Relaxed surfaces of NHf2C4Sc4Br (P-3m1)

Miller indices refer to the conventional cell with roughly a = 3.3 Å, c = 17.3 Å. A slab's termination, or an adsorbate's site, needn't be the most stable one. Unless it was free, the lattice is the bulk crystal's, which may come from another functional.

A (0001) slab (2 Br, 8 C, 4 Hf, 2 N and 8 Sc atoms), relaxed in r2SCAN:
24
Lattice="3.3363 0 0 0 5.7787 0 0 0 32.3557" pbc="T T F"
Br 0 0.104 7.64
Sc 1.668 4.87 9.679
Sc 0 1.875 9.755
C 0 3.847 10.703
C 1.668 0.968 10.793
Sc 1.668 2.897 12.185
Sc 0 5.774 12.217
C 0 1.927 13.626
C 1.668 4.815 13.62
Hf 1.668 0.968 14.809
Hf 0 3.848 14.811
N 0 0 16.181
N 1.668 2.89 16.175
Hf 0 1.921 17.546
Hf 1.668 4.82 17.545
C 1.668 0.962 18.73
C 0 3.853 18.735
Sc 1.668 2.894 20.138
Sc 0 5.771 20.171
C 0 1.921 21.562
C 1.668 4.821 21.653
Sc 1.668 1.015 22.601
Sc 0 3.798 22.677
Br 1.668 2.785 24.716

A (01-12) slab (4 Br, 16 C, 8 Hf, 4 N and 16 Sc atoms), relaxed in r2SCAN:
48
Lattice="3.3363 0 0 0 18.2925 0 0 0 28.2821" pbc="T T F"
Sc 1.668 11.134 7.303
C 0 12.228 7.907
Sc 1.668 13.899 8.666
Br 1.668 9.337 9.231
C 0 15.359 9.197
Hf 1.668 16.776 9.778
Sc 0 11.601 10.097
N 0 0.026 10.241
Hf 1.668 1.544 10.775
C 1.668 12.838 10.795
C 0 2.981 11.108
Sc 0 14.501 11.368
Sc 1.668 4.665 11.519
C 1.668 16.165 11.844
C 0 6.228 11.992
Sc 1.668 7.572 12.368
Hf 0 17.549 12.396
Br 0 10.003 12.555
N 1.668 0.928 12.798
Sc 1.668 12.422 13.006
Hf 0 2.565 13.283
C 0 13.683 13.634
C 1.668 3.959 13.756
Sc 1.668 15.365 14.104
Sc 0 5.666 14.178
C 0 17.072 14.526
C 1.668 7.348 14.648
Hf 1.668 0.174 14.999
Sc 0 8.609 15.277
N 0 1.811 15.484
Br 1.668 11.028 15.727
Hf 1.668 3.482 15.886
Sc 0 13.459 15.915
C 1.668 14.803 16.29
C 0 4.866 16.438
Sc 0 16.365 16.763
Sc 1.668 6.53 16.914
C 1.668 18.05 17.174
Hf 0 1.194 17.508
C 0 8.192 17.487
N 1.668 2.712 18.041
Sc 1.668 9.429 18.185
Hf 0 4.255 18.504
C 1.668 5.672 19.085
Br 0 11.694 19.051
Sc 0 7.132 19.616
C 1.668 8.802 20.375
Sc 0 9.897 20.979

A (01-13) slab (4 Br, 16 C, 8 Hf, 4 N and 16 Sc atoms), relaxed in r2SCAN with the first 17 atoms held:
48
Lattice="3.3363 0 0 -1.6682 19.3999 0 0 0 25.6004" pbc="T T F"
C 1.668 16.254 10.926
Hf 0 17.745 11.258
N 0 0 11.508
Hf 1.668 1.655 11.758
C 0 3.146 12.09
Sc 1.668 4.85 12.315
C 0 6.578 12.529
Sc 1.668 12.762 12.67
Br 0 10.345 12.8
Sc 1.668 7.929 12.931
C 0 14.113 13.072
Sc 1.668 15.841 13.285
C 0 17.545 13.511
Hf 1.668 19.036 13.843
N 1.668 1.291 14.093
Hf 0 2.946 14.343
C 1.668 4.437 14.675
Br 0 8.824 5.9
Sc 1.668 10.509 7.121
C 0 11.77 7.79
Sc 1.668 13.438 8.156
C 0 15.081 8.46
Hf 1.668 16.526 8.791
N 0 18.204 9.071
Hf 0 0.352 9.385
C 1.668 1.827 9.569
Br 1.668 8.962 9.68
Sc 0 3.548 9.781
Sc 0 11.483 9.936
C 1.668 5.154 10.054
Sc 0 6.525 10.23
C 1.668 12.81 10.472
Sc 0 14.545 10.714
Sc 0 6.118 14.86
C 1.668 7.892 15.166
Sc 0 14.187 15.34
Sc 0 9.188 15.628
C 1.668 15.546 15.574
Sc 0 17.149 15.815
C 1.668 18.884 16.043
Br 1.668 11.753 16.11
Hf 1.668 0.934 16.21
N 0 2.529 16.544
Hf 1.668 4.141 16.797
C 0 5.644 17.152
Sc 1.668 7.176 17.419
C 0 9.001 17.874
Sc 1.668 10.144 18.37
